Relaxed structures from a DFT study of an O vacancy holding one H in amorphous In-Ga oxide (In:Ga = 1:5)

They can include metastable forms and reference structures, such as a clean host or a free molecule. Learned potentials proposed many of the starting structures, and made any amorphous part.

A periodic cell (Ga60HIn12O107, charge +1), relaxed in HSE06:
180
Lattice="12.9607 0 0 0 12.9607 0 0 0 12.9607" pbc="T T T"
In 7.291 5.456 0.088
O 4.967 11.808 0.112
O 12.857 2.237 0.24
O 3.225 4.965 0.225
Ga 5.447 0.963 0.26
Ga 11.925 3.845 0.399
O 10.643 9.89 0.615
Ga 4.465 6.308 0.692
O 5.196 2.856 0.878
O 0.518 4.936 0.927
Ga 3.126 12.235 0.902
O 10.84 6.847 1.031
O 7.926 10.802 1.049
Ga 8.645 12.668 1.049
O 3.49 7.799 1.076
Ga 9.332 2.952 1.237
O 7.863 7.206 1.156
O 5.678 9.406 1.206
Ga 11.63 11.8 1.218
O 7.823 3.964 1.353
O 1.053 7.917 1.365
In 12.136 8.62 1.433
O 2.314 2.645 1.533
Ga 6.151 11.236 1.582
O 4.295 0.54 1.708
O 2.686 10.549 1.706
O 6.881 0.055 1.799
Ga 0.584 1.505 1.825
O 5.739 5.556 1.796
O 10.724 4.069 1.933
O 8.982 1.367 1.984
O 12.722 10.577 2.048
O 1.669 12.917 1.95
Ga 1.545 4.184 2.226
Ga 4.148 9.448 2.213
O 12.053 0.423 2.271
Ga 6.074 3.798 2.252
O 10.005 11.844 2.266
Ga 10.401 5.835 2.483
In 9.47 9.851 2.481
Ga 3.686 2.047 2.551
Ga 2.056 7.349 2.807
Ga 1.243 11.303 2.771
Ga 7.448 7.22 2.94
O 2.541 5.528 3.004
O 0.373 2.991 3.078
O 5.022 11.079 3.059
O 11.002 8.547 3.237
Ga 7.533 1.034 3.304
O 4.448 3.53 3.445
O 7.832 9.047 3.379
O 3.419 8.437 3.544
O 6.855 2.755 3.642
O 8.9 6.146 3.565
O 11.725 5.768 3.745
In 10.809 0.123 3.874
O 3.423 1.076 4.14
O 6.077 7.122 4.136
O 0.835 7.531 4.171
Ga 4.613 12.493 4.199
In 11.855 3.684 4.313
O 8.894 0.651 4.45
Ga 3.665 4.968 4.439
Ga 11.866 7.489 4.548
O 0.863 11.343 4.562
O 6.262 0.263 4.687
O 9.898 3.829 5.004
Ga 7.146 9.416 5.071
O 11.433 1.602 5.235
O 10.9 11.414 5.212
Ga 6.033 3.04 5.282
Ga 9.488 5.571 5.295
Ga 4.089 8.222 5.25
O 2.536 3.888 5.538
Ga 3.1 2.133 5.631
O 5.408 4.805 5.552
O 3.494 6.461 5.57
Ga 12.461 10.517 5.609
O 3.762 11.728 5.584
Ga 6.646 6.52 5.746
O 5.412 9.424 5.694
O 7.935 10.941 5.67
Ga 1.351 7.842 5.936
O 12.522 8.713 5.929
In 9.27 1.976 5.985
O 10.692 6.796 5.955
O 7.891 7.97 5.961
O 12.787 3.74 6.208
Ga 7.077 12.505 6.213
O 2.735 8.935 6.34
In 1.9 12.162 6.281
O 4.79 2.195 6.401
O 8.004 5.461 6.436
O 7.395 2.741 6.548
Ga 9.624 11.457 6.613
O 1.987 1.223 6.715
O 0.659 6.385 6.833
Ga 12.063 2.21 6.901
Ga 1.33 4.634 6.943
O 8.66 0.079 6.995
Ga 4.433 5.558 7.134
O 5.569 7.004 7.188
In 4.389 10.563 7.238
O 0.293 11.115 7.16
O 9.811 9.671 7.31
Ga 8.709 8.271 7.527
O 10.394 2.486 7.646
O 5.876 12.131 7.604
Ga 7.481 4.19 7.665
In 11.765 7.045 7.737
O 12.816 1.007 8.027
O 2.932 5.113 8.024
O 2.703 11.417 8.137
Ga 4.982 2.602 8.211
O 5.699 4.33 8.234
O 10.793 11.717 8.172
Ga 1.571 1.711 8.525
O 0.978 3.582 8.574
O 9.658 7.098 8.59
Ga 1.232 10.432 8.623
O 7.414 9.005 8.676
Ga 5.879 7.868 8.822
O 12.113 8.841 8.844
O 3.331 2.438 8.932
O 4.729 9.366 8.912
Ga 10.765 10.028 8.865
O 8.771 4.289 9.002
Ga 12.063 12.675 9.045
O 1.76 8.814 9.337
Ga 6.058 12.8 9.31
O 6.095 1.69 9.354
Ga 9.994 2.811 9.385
O 12.456 6.139 9.491
Ga 2.733 4.117 9.592
Ga 8.669 6.001 9.646
O 6.928 6.485 9.672
O 4.428 6.942 9.747
O 0.151 11.345 9.907
O 7.693 12.081 9.896
Ga 3.447 8.492 9.968
Ga 7.754 10.222 10.007
O 1.579 0.794 10.085
Ga 12.741 4.41 10.08
O 10.84 0.413 10.231
O 11.585 3.021 10.192
O 8.672 1.884 10.256
O 4.603 12.236 10.344
O 9.614 10.13 10.361
In 0.169 8.005 10.509
Ga 5.502 5.579 10.603
Ga 9.038 0.117 10.72
O 4.199 4.237 10.791
Ga 3.114 0.387 10.888
Ga 7.021 2.454 10.899
O 1.455 4.334 10.956
O 6.822 4.221 11.322
O 6.439 9.915 11.26
O 9.077 6.186 11.548
Ga 4.798 10.758 11.528
O 11.27 8.044 11.563
O 3.545 9.382 11.614
O 1.691 7.112 11.716
H 8.79 7.123 11.703
Ga 0.702 11.37 11.713
O 11.973 5.039 11.893
In 11.458 1.257 12.002
O 3.94 1.58 12.035
Ga 9.855 9.212 12.014
O 6.846 1.105 12.095
O 0.721 9.577 12.122
O 2.383 12.104 12.136
Ga 10.904 6.406 12.23
O 5.668 6.523 12.244
Ga 1.544 5.435 12.429
Ga 3.969 3.382 12.478
O 9.567 12.864 12.462
O 12.352 12.325 12.579
O 10.315 2.889 12.672
Ga 2.162 8.581 12.852
In 7.316 8.917 12.951

A periodic cell (Ga60HIn12O107, charge +1), relaxed in r2SCAN:
180
Lattice="12.9607 0 0 0 12.9607 0 0 0 12.9607" pbc="T T T"
O 4.994 11.798 0.119
O 12.914 2.3 0.247
O 3.332 5.005 0.248
Ga 5.482 0.944 0.267
Ga 11.947 3.902 0.395
O 10.592 9.856 0.562
Ga 4.539 6.354 0.742
O 5.247 2.888 0.934
O 0.562 4.978 0.941
O 7.827 10.634 0.881
Ga 3.119 12.272 0.928
O 10.79 6.791 1.027
Ga 8.622 12.618 1.004
O 7.932 7.4 1.079
O 3.443 7.756 1.136
Ga 9.367 2.927 1.2
Ga 11.578 11.826 1.194
O 7.909 4.046 1.3
O 1.017 7.931 1.346
O 5.518 9.37 1.34
In 12.072 8.566 1.432
O 2.359 2.681 1.518
Ga 6.138 11.174 1.595
O 4.315 0.566 1.709
O 2.624 10.581 1.708
Ga 0.566 1.515 1.833
O 5.91 5.699 1.837
O 6.908 12.915 1.819
O 8.937 1.353 1.927
O 10.748 4.029 1.952
O 12.653 10.575 2.023
O 1.651 12.942 1.968
Ga 6.193 3.881 2.233
Ga 1.555 4.181 2.245
O 9.922 11.78 2.23
O 12.003 0.433 2.264
In 9.309 9.733 2.303
Ga 4.037 9.542 2.37
Ga 3.769 2.139 2.519
Ga 10.312 5.799 2.47
Ga 2.026 7.339 2.779
Ga 1.159 11.323 2.757
Ga 7.269 7.178 2.86
O 2.548 5.534 3.013
O 0.388 2.981 3.092
O 4.979 11.127 3.083
O 10.903 8.538 3.209
Ga 7.538 1.038 3.279
O 7.683 9.024 3.332
O 4.529 3.613 3.44
O 8.761 6.119 3.502
O 6.913 2.789 3.625
O 3.308 8.469 3.619
O 11.621 5.763 3.756
In 10.771 0.067 3.874
O 3.438 1.16 4.111
O 5.933 7.14 4.147
O 0.771 7.507 4.134
Ga 4.582 12.566 4.2
In 11.817 3.665 4.295
O 8.87 0.641 4.449
Ga 3.667 4.991 4.451
Ga 11.798 7.5 4.523
O 0.803 11.355 4.56
O 6.245 0.32 4.677
O 9.847 3.828 4.983
Ga 7.105 9.424 5.048
O 11.407 1.587 5.231
Ga 9.432 5.579 5.248
Ga 6.033 3.049 5.262
Ga 4.078 8.202 5.291
O 10.879 11.424 5.271
O 2.525 3.902 5.533
Ga 3.088 2.151 5.639
O 5.395 4.819 5.58
O 3.426 6.46 5.6
Ga 12.426 10.498 5.627
O 3.725 11.784 5.573
Ga 6.598 6.509 5.721
O 5.372 9.46 5.685
O 7.911 10.944 5.652
O 10.604 6.83 5.927
Ga 1.336 7.817 5.896
O 7.848 7.953 5.893
O 12.49 8.693 5.923
In 9.256 1.979 5.992
O 12.767 3.724 6.205
Ga 7.075 12.527 6.184
In 1.848 12.185 6.278
O 4.786 2.21 6.402
O 7.974 5.477 6.432
O 2.693 8.938 6.36
O 7.378 2.755 6.564
Ga 9.585 11.418 6.647
O 1.965 1.252 6.726
O 0.628 6.367 6.804
Ga 12.059 2.184 6.901
Ga 1.306 4.623 6.949
O 8.652 0.072 7.013
Ga 4.408 5.553 7.159
O 5.511 7.031 7.163
In 4.374 10.589 7.226
O 0.24 11.119 7.186
O 9.793 9.604 7.259
Ga 8.674 8.203 7.467
O 5.877 12.154 7.588
O 10.393 2.488 7.66
Ga 7.487 4.217 7.688
In 11.734 7.031 7.7
O 12.801 0.958 8.026
O 2.907 5.109 8.046
O 2.697 11.451 8.123
Ga 4.995 2.609 8.216
O 5.693 4.351 8.266
O 10.678 11.619 8.298
O 7.336 9.033 8.534
Ga 1.543 1.709 8.55
O 0.971 3.569 8.592
O 9.645 7.079 8.561
Ga 1.254 10.416 8.605
Ga 5.852 7.879 8.791
O 12.106 8.817 8.849
O 4.708 9.399 8.936
Ga 10.652 9.883 8.885
O 3.35 2.411 8.961
O 8.763 4.308 9.034
Ga 12.049 12.585 9.014
O 1.782 8.797 9.315
Ga 6.099 12.809 9.29
O 6.124 1.7 9.366
Ga 9.991 2.847 9.395
O 12.471 6.107 9.447
Ga 2.726 4.1 9.61
Ga 8.703 6.044 9.744
O 6.932 6.512 9.658
O 4.431 6.949 9.762
Ga 7.676 10.157 9.949
O 0.33 11.455 9.875
O 7.707 12.029 9.921
Ga 3.449 8.493 10.001
Ga 12.737 4.418 10.139
O 10.869 0.385 10.226
O 1.557 0.936 10.194
O 11.611 2.987 10.201
O 8.691 1.876 10.274
O 9.391 9.635 10.345
O 4.623 12.276 10.329
In 0.235 7.911 10.464
Ga 5.526 5.604 10.594
Ga 9.072 0.107 10.728
O 4.203 4.281 10.797
Ga 3.137 0.47 10.884
Ga 7.039 2.46 10.914
H 11.53 10.743 10.933
O 1.471 4.342 10.993
O 6.392 9.831 11.243
O 6.767 4.223 11.357
O 9.095 6.107 11.545
Ga 4.748 10.811 11.508
O 1.796 7.124 11.701
O 11.473 8.019 11.658
O 3.59 9.372 11.654
Ga 10.711 9.718 11.713
Ga 0.758 11.414 11.705
In 11.608 1.33 11.9
O 11.981 5.093 11.896
O 4.031 1.617 12.033
O 6.913 1.119 12.145
O 0.781 9.624 12.104
O 2.458 12.141 12.131
Ga 10.785 6.425 12.19
O 5.777 6.672 12.28
O 9.592 12.712 12.446
Ga 4.05 3.418 12.489
Ga 1.621 5.461 12.456
O 10.358 2.872 12.645
O 12.443 12.4 12.619
In 7.537 5.542 12.906
Ga 2.161 8.602 12.88
In 6.845 8.727 12.913

A periodic cell (Ga60HIn12O107, charge +1), relaxed in HSE06:
180
Lattice="12.9607 0 0 0 12.9607 0 0 0 12.9607" pbc="T T T"
O 4.988 11.81 0.124
Ga 5.456 0.963 0.242
O 12.88 2.284 0.249
O 3.329 4.987 0.221
Ga 11.929 3.893 0.371
O 10.604 9.844 0.57
Ga 4.525 6.341 0.737
O 5.241 2.887 0.894
O 0.556 4.963 0.905
O 7.823 10.62 0.905
Ga 3.105 12.285 0.941
O 10.804 6.821 1.025
Ga 8.627 12.633 1.016
O 7.91 7.387 1.083
O 3.43 7.74 1.118
Ga 9.349 2.938 1.187
Ga 11.593 11.835 1.218
O 7.884 4.039 1.291
O 5.492 9.398 1.336
O 1.012 7.945 1.355
In 12.08 8.581 1.457
O 2.309 2.665 1.56
Ga 6.136 11.194 1.594
O 4.306 0.582 1.689
Ga 0.555 1.531 1.84
O 5.887 5.675 1.812
O 2.629 10.614 1.753
O 6.923 12.911 1.834
O 8.93 1.366 1.923
O 10.725 4.058 1.899
O 12.658 10.585 2.044
O 1.639 12.957 1.977
Ga 6.159 3.87 2.216
Ga 1.521 4.189 2.238
O 9.93 11.789 2.228
O 12.008 0.429 2.293
In 9.323 9.756 2.309
Ga 4.039 9.579 2.397
Ga 3.739 2.128 2.522
Ga 10.342 5.81 2.457
Ga 2.028 7.344 2.776
Ga 1.158 11.346 2.775
Ga 7.327 7.189 2.877
O 2.515 5.533 3.01
O 0.337 3.009 3.082
O 4.991 11.147 3.091
O 10.905 8.547 3.211
Ga 7.544 1.043 3.283
O 7.722 9.028 3.348
O 4.495 3.62 3.387
O 8.801 6.124 3.498
O 6.871 2.773 3.615
O 3.328 8.457 3.605
O 11.631 5.764 3.754
In 10.78 0.076 3.894
O 3.465 1.152 4.121
O 5.989 7.125 4.132
O 0.769 7.517 4.13
Ga 4.608 12.568 4.226
In 11.826 3.682 4.33
O 8.89 0.669 4.441
Ga 3.659 4.975 4.426
Ga 11.796 7.505 4.522
O 0.817 11.372 4.575
O 6.272 0.306 4.695
O 9.865 3.831 4.988
Ga 7.113 9.412 5.058
O 11.41 1.589 5.248
Ga 9.444 5.58 5.242
Ga 6.06 3.046 5.276
Ga 4.056 8.199 5.294
O 10.89 11.43 5.275
O 2.538 3.893 5.536
Ga 3.105 2.147 5.646
O 5.401 4.799 5.552
O 3.461 6.442 5.572
Ga 12.443 10.517 5.635
O 3.745 11.771 5.582
Ga 6.604 6.507 5.72
O 5.371 9.435 5.684
O 7.914 10.932 5.668
O 10.626 6.816 5.929
Ga 1.302 7.83 5.894
O 7.846 7.954 5.925
O 12.483 8.712 5.904
In 9.273 1.979 5.994
O 12.781 3.717 6.212
Ga 7.092 12.515 6.198
O 2.678 8.918 6.35
In 1.876 12.176 6.284
O 4.806 2.2 6.396
O 7.978 5.464 6.405
O 7.404 2.756 6.561
O 1.982 1.235 6.722
Ga 9.6 11.413 6.652
O 0.615 6.371 6.796
Ga 12.061 2.186 6.913
Ga 1.311 4.634 6.946
O 8.674 0.065 6.998
Ga 4.414 5.529 7.122
O 5.516 7.005 7.162
In 4.402 10.589 7.225
O 0.276 11.116 7.186
O 9.775 9.614 7.291
Ga 8.662 8.213 7.5
O 5.893 12.146 7.6
O 10.394 2.494 7.661
Ga 7.497 4.223 7.678
In 11.72 7.016 7.71
O 12.809 0.966 8.033
O 2.909 5.131 8.027
O 2.724 11.437 8.114
Ga 5.005 2.605 8.208
O 5.702 4.337 8.226
O 10.719 11.614 8.287
Ga 1.559 1.717 8.537
O 0.979 3.572 8.578
O 9.627 7.062 8.564
O 7.331 9.016 8.578
Ga 1.275 10.436 8.618
Ga 5.842 7.862 8.785
O 12.091 8.793 8.843
O 3.352 2.446 8.922
O 4.71 9.387 8.914
Ga 10.664 9.891 8.896
O 8.758 4.308 9.035
Ga 12.057 12.6 9.028
O 1.774 8.815 9.332
Ga 6.092 12.8 9.304
O 6.113 1.689 9.368
Ga 9.985 2.85 9.394
O 12.474 6.097 9.435
Ga 2.721 4.116 9.582
O 6.921 6.491 9.65
Ga 8.691 6.036 9.76
O 4.43 6.969 9.778
O 0.341 11.467 9.884
O 7.699 12.021 9.929
Ga 3.45 8.512 9.992
Ga 7.677 10.15 9.979
Ga 12.727 4.415 10.137
O 10.862 0.374 10.238
O 1.591 0.923 10.161
O 11.602 2.987 10.196
O 8.683 1.874 10.263
O 4.624 12.258 10.345
In 0.226 7.899 10.448
O 9.403 9.666 10.354
Ga 5.518 5.624 10.607
Ga 9.057 0.11 10.729
O 4.2 4.299 10.767
Ga 3.135 0.446 10.894
Ga 7.037 2.46 10.909
H 11.553 10.726 10.926
O 1.466 4.351 10.967
O 6.4 9.825 11.277
O 6.746 4.216 11.363
Ga 4.757 10.802 11.532
O 9.077 6.103 11.561
O 11.455 8.009 11.616
O 3.58 9.381 11.645
O 1.763 7.115 11.699
Ga 10.723 9.71 11.722
Ga 0.746 11.405 11.72
In 11.577 1.31 11.917
O 11.942 5.084 11.884
O 4.019 1.626 12.011
O 6.894 1.12 12.133
O 0.78 9.621 12.117
Ga 10.773 6.433 12.195
O 2.437 12.15 12.151
O 5.772 6.668 12.283
Ga 4.082 3.43 12.441
Ga 1.626 5.445 12.439
O 9.564 12.714 12.443
O 10.34 2.845 12.637
O 12.421 12.391 12.624
In 7.511 5.537 12.916
Ga 2.151 8.578 12.871
In 6.841 8.737 12.954
